Relaxed structures: P41212 SiO2(100) on Aea2 Si2CN4(100)

2 cells of SiO2(100) on 2 of Si2CN4(100), with [010] along [001]; the film is strained by +1.7% and −2.4% in the plane and −0.2% along its normal. The learned potential PET-MAD placed the film on the substrate, for up to three pairs of terminations. DFT then relaxed up to 6 Å on each side of the interface, with the rest of the substrate held and the rest of the film rigid, and the same atoms of each slab alone.

The strained slab of P41212 SiO2(100) alone (64 O and 32 Si atoms), relaxed in r2SCAN+rVV10:
96
Lattice="4.8351 0 0 0 13.9368 0 0 0 32" pbc="T T F"
O 4.168 6.129 6.784
O 2.068 4.268 6.93
O 3.937 11.143 6.89
Si 3.494 4.982 7.514
Si 1.059 3.274 7.556
O 4.362 3.503 7.58
O 0.605 8.898 8.03
Si 0.153 10.437 7.965
O 1.451 11.384 7.983
O 1.516 1.863 8.121
Si 3.003 11.635 8.165
O 3.167 13.152 8.713
O 3.144 5.144 9.122
O 3.913 10.752 9.209
Si 0.468 8.21 9.51
Si 1.426 1.397 9.7
O 3.773 7.77 9.711
O 1.359 6.9 9.784
O 0.488 0.106 9.946
Si 2.897 6.463 10.023
Si 3.738 13.734 10.118
O 2.916 1.19 10.26
O 0.78 2.674 10.428
O 0.9 9.411 10.523
O 3.427 12.908 11.462
O 3.241 6.047 11.553
Si 0.568 3.034 11.987
Si 0.568 10.002 11.987
O 3.869 3.48 12.193
O 3.869 10.449 12.193
O 1.452 4.344 12.317
O 1.452 11.312 12.317
Si 2.985 4.79 12.523
Si 2.985 11.758 12.523
O 0.921 1.779 12.936
O 0.921 8.747 12.936
O 3.202 5.26 14.049
O 3.202 12.228 14.049
Si 1.138 1.305 14.46
Si 1.138 8.274 14.46
O 2.671 0.859 14.668
O 2.671 7.828 14.668
O 0.253 6.965 14.789
O 0.253 13.933 14.789
Si 3.555 6.518 14.996
Si 3.554 13.486 14.996
O 0.785 2.562 15.407
O 0.785 9.531 15.407
O 3.34 6.046 16.522
O 3.34 13.015 16.522
Si 0.568 3.034 16.932
Si 0.568 10.002 16.932
O 3.869 3.48 17.139
O 3.869 10.449 17.139
O 1.452 4.344 17.262
O 1.452 11.312 17.262
Si 2.985 4.79 17.469
Si 2.985 11.758 17.469
O 0.921 1.779 17.882
O 0.921 8.747 17.882
O 3.202 5.26 18.995
O 3.202 12.228 18.995
Si 1.138 1.305 19.406
Si 1.138 8.274 19.406
O 2.671 0.859 19.614
O 2.671 7.828 19.614
O 0.253 6.965 19.735
O 0.253 13.933 19.735
Si 3.555 6.518 19.942
Si 3.554 13.486 19.942
O 0.785 2.562 20.353
O 0.785 9.531 20.353
O 3.338 6.036 21.479
O 3.338 13.004 21.479
Si 0.555 2.996 21.888
Si 0.555 9.965 21.888
O 3.842 3.439 22.073
O 3.842 10.408 22.073
O 1.416 4.338 22.206
O 1.416 11.306 22.206
Si 2.956 4.738 22.38
Si 2.956 11.707 22.38
O 0.927 1.721 22.787
O 0.927 8.69 22.787
O 3.243 5.305 23.901
O 3.243 12.273 23.901
Si 3.731 6.745 24.309
Si 3.731 13.713 24.309
Si 1.175 1.553 24.423
Si 1.175 8.522 24.423
O 2.748 0.964 24.486
O 2.748 7.933 24.486
O 0.396 0.035 24.644
O 0.396 7.004 24.644
O 0.817 2.736 25.307
O 0.817 9.704 25.307

The interface (14 C, 56 N, 64 O and 60 Si atoms), relaxed in r2SCAN+rVV10:
194
Lattice="4.8351 0 0 0 13.9368 0 0 0 51.84" pbc="T T F"
N 4.102 2.68 6.817
N 1.685 9.649 6.817
N 1.886 0.836 7.243
N 4.304 7.804 7.243
Si 2.612 2.332 7.311
N 4.683 5.425 7.304
C 4.548 6.603 7.273
Si 0.195 9.3 7.311
N 2.265 12.393 7.304
C 2.13 13.571 7.273
Si 4.814 3.79 7.833
Si 2.396 10.758 7.833
N 1.663 3.497 8.11
N 4.08 10.465 8.11
N 4.098 3.741 9.449
N 1.68 10.709 9.449
Si 2.419 4.102 9.568
Si 0.001 11.07 9.568
N 2.147 5.763 9.751
N 4.565 12.732 9.751
C 2.201 6.93 10.05
C 4.618 13.898 10.05
N 4.607 1.131 10.337
N 2.189 8.1 10.337
Si 0.004 2.788 10.676
Si 2.422 9.756 10.676
N 1.672 3.189 10.836
N 4.089 10.158 10.836
N 4.098 3.167 12.187
N 1.681 10.136 12.187
Si 2.423 2.816 12.341
Si 0.005 9.784 12.341
N 2.144 1.196 12.726
N 4.561 8.164 12.726
C 2.175 0 12.867
C 4.593 6.968 12.867
N 4.561 5.772 13.008
N 2.144 12.741 13.008
Si 0.005 4.153 13.393
Si 2.423 11.121 13.393
N 1.681 3.801 13.547
N 4.098 10.769 13.547
N 4.098 3.801 14.91
N 1.681 10.769 14.91
Si 2.423 4.153 15.065
Si 0.005 11.121 15.065
N 2.144 5.772 15.449
N 4.561 12.741 15.449
C 4.593 0 15.59
C 2.175 6.968 15.59
N 4.561 1.196 15.732
N 2.144 8.164 15.732
Si 0.005 2.816 16.116
Si 2.423 9.784 16.116
N 1.681 3.167 16.27
N 4.098 10.136 16.27
N 4.098 3.167 17.634
N 1.681 10.136 17.634
Si 2.423 2.816 17.788
Si 0.005 9.784 17.788
N 2.144 1.196 18.173
N 4.561 8.164 18.173
C 2.175 0 18.314
C 4.593 6.968 18.314
N 4.561 5.772 18.455
N 2.144 12.741 18.455
Si 0.005 4.153 18.84
Si 2.423 11.121 18.84
N 1.681 3.801 18.994
N 4.098 10.769 18.994
N 1.621 10.684 20.314
N 4.149 3.79 20.36
Si 2.465 4.06 20.524
N 4.691 1.142 20.631
Si 4.804 11.07 20.561
N 2.345 8.018 20.663
C 4.689 13.885 20.805
C 2.268 6.828 20.862
N 2.14 5.644 21.043
N 4.619 12.698 20.96
Si 2.393 9.557 21.344
Si 0.106 2.637 21.373
N 1.779 2.938 21.635
N 3.945 10.216 21.802
N 2.554 0.537 22.949
N 4.228 2.751 22.917
N 4.737 7.406 22.907
N 1.795 9.704 22.948
Si 2.594 2.263 23.002
C 2.801 13.346 23.304
C 0.006 6.281 23.396
Si 3.268 10.552 23.408
Si 0.625 8.746 23.746
N 2.967 12.208 23.723
N 0.098 5.193 23.903
Si 0.228 3.515 24.205
N 1.873 3.011 24.423
O 0.204 0.5 24.478
N 4.237 9.724 24.614
O 1.532 7.908 24.797
Si 1.133 0.244 25.644
O 4.294 3.097 25.592
Si 2.755 2.664 25.877
O 2.447 1.051 26.113
Si 4.075 9.413 26.337
Si 1.634 7.818 26.38
O 3.186 8.087 26.732
O 0.796 13.049 26.702
O 1.078 6.353 26.812
O 0.716 9.057 26.919
O 3.41 10.601 27.22
O 2.475 3.281 27.343
O 3.747 5.471 28.185
Si 0.446 5.96 28.252
Si 0.534 12.902 28.287
Si 2.756 4.253 28.609
Si 2.98 11.309 28.614
O 3.807 12.705 28.614
O 1.396 11.608 28.71
O 1.009 0.312 29.025
O 1.286 4.792 28.969
O 0.735 7.302 29.093
O 3.312 3.602 29.975
O 3.319 10.579 30.002
Si 1.207 0.734 30.567
Si 1.207 7.702 30.567
O 2.741 1.18 30.773
O 2.741 8.149 30.773
O 0.323 2.044 30.897
O 0.323 9.012 30.897
Si 3.625 2.49 31.103
Si 3.625 9.459 31.103
O 0.854 6.447 31.516
O 0.854 13.415 31.516
O 3.408 2.96 32.629
O 3.408 9.928 32.629
Si 0.637 5.974 33.041
Si 0.637 12.942 33.041
O 3.939 5.528 33.248
O 3.939 12.496 33.248
O 1.522 4.665 33.369
O 1.522 11.633 33.369
Si 3.055 4.218 33.576
Si 3.055 11.186 33.576
O 0.99 0.263 33.987
O 0.99 7.231 33.987
O 3.27 3.746 35.102
O 3.27 10.715 35.102
Si 1.207 0.734 35.513
Si 1.207 7.702 35.513
O 2.741 1.18 35.719
O 2.741 8.149 35.719
O 0.323 2.044 35.843
O 0.323 9.012 35.843
Si 3.625 2.49 36.049
Si 3.625 9.459 36.049
O 0.854 6.447 36.462
O 0.854 13.415 36.462
O 3.408 2.96 37.575
O 3.408 9.928 37.575
Si 0.637 5.974 37.986
Si 0.637 12.942 37.986
O 3.939 5.528 38.194
O 3.939 12.496 38.194
O 1.522 4.665 38.315
O 1.522 11.633 38.315
Si 3.055 4.218 38.522
Si 3.055 11.186 38.522
O 0.99 0.263 38.933
O 0.99 7.231 38.933
O 3.299 3.793 40.064
O 3.299 10.761 40.064
Si 1.291 0.851 40.39
Si 1.291 7.819 40.39
O 2.849 1.201 40.521
O 2.849 8.17 40.521
O 0.417 2.163 40.684
O 0.417 9.131 40.684
Si 3.694 2.51 40.975
Si 3.694 9.479 40.975
O 0.925 6.675 41.5
O 0.925 13.644 41.5
Si 0.45 5.502 42.418
Si 0.45 12.47 42.418
O 3.462 2.84 42.516
O 3.462 9.808 42.516
O 1.442 4.399 42.848
O 3.775 5.421 42.777
O 1.442 11.368 42.848
O 3.775 12.39 42.777
Si 2.971 4.064 43.512
Si 2.971 11.032 43.512
O 3.066 3.992 45.018
O 3.066 10.96 45.018

The strained slab of P41212 SiO2(100) alone (64 O and 32 Si atoms), relaxed in r2SCAN+rVV10:
96
Lattice="4.8351 0 0 0 13.9368 0 0 0 34.56" pbc="T T F"
O 1.451 13.856 6.844
O 4.032 8.847 8.162
Si 1.148 0.322 8.265
O 0.175 1.729 8.532
O 2.469 0.899 9.189
Si 0.228 8.126 9.225
Si 3.662 1.865 9.283
O 0.617 6.549 9.278
O 1.566 8.985 9.263
Si 3.1 9.328 9.442
O 0.457 13.253 9.387
O 3.209 10.822 10.017
O 3.53 3.083 10.268
O 4.006 8.413 10.479
Si 0.597 5.945 10.795
O 1.501 4.606 10.93
Si 0.388 13.031 10.962
O 3.92 5.532 11.147
Si 3.017 4.229 11.31
Si 2.846 11.483 11.449
O 1.258 11.767 11.483
O 3.695 12.856 11.476
O 0.945 0.421 11.71
O 1.123 7.112 11.767
O 3.173 3.691 12.812
O 3.229 10.634 12.763
Si 1.205 0.74 13.262
Si 1.205 7.709 13.262
O 2.739 1.187 13.469
O 2.739 8.155 13.469
O 0.321 2.05 13.592
O 0.321 9.018 13.592
Si 3.623 2.497 13.798
Si 3.623 9.465 13.798
O 0.851 6.453 14.211
O 0.851 13.422 14.211
O 3.406 2.966 15.325
O 3.406 9.934 15.325
Si 0.635 5.98 15.736
Si 0.635 12.948 15.736
O 3.936 5.534 15.944
O 3.936 12.502 15.944
O 1.52 4.671 16.064
O 1.52 11.639 16.064
Si 3.053 4.224 16.272
Si 3.053 11.193 16.272
O 0.988 0.269 16.683
O 0.988 7.237 16.683
O 3.267 3.753 17.797
O 3.267 10.721 17.797
Si 1.205 0.74 18.208
Si 1.205 7.709 18.208
O 2.739 1.187 18.415
O 2.739 8.155 18.415
O 0.321 2.05 18.538
O 0.321 9.018 18.538
Si 3.623 2.497 18.744
Si 3.623 9.465 18.744
O 0.851 6.453 19.157
O 0.851 13.422 19.157
O 3.406 2.966 20.27
O 3.406 9.934 20.27
Si 0.635 5.98 20.682
Si 0.635 12.948 20.682
O 3.936 5.534 20.889
O 3.936 12.502 20.889
O 1.52 4.671 21.01
O 1.52 11.639 21.01
Si 3.053 4.224 21.217
Si 3.053 11.193 21.217
O 0.988 0.269 21.629
O 0.988 7.237 21.629
O 3.296 3.799 22.759
O 3.296 10.768 22.759
Si 1.288 0.857 23.086
Si 1.288 7.825 23.086
O 2.846 1.208 23.216
O 2.846 8.176 23.216
O 0.415 2.169 23.379
O 0.415 9.138 23.379
Si 3.692 2.517 23.671
Si 3.692 9.485 23.671
O 0.922 6.681 24.195
O 0.922 13.65 24.195
Si 0.448 5.508 25.113
Si 0.448 12.477 25.113
O 3.46 2.846 25.212
O 3.46 9.814 25.212
O 1.44 4.406 25.543
O 3.773 5.428 25.472
O 1.44 11.374 25.543
O 3.773 12.396 25.472
Si 2.969 4.07 26.207
Si 2.969 11.039 26.207
O 3.063 3.998 27.714
O 3.063 10.967 27.714
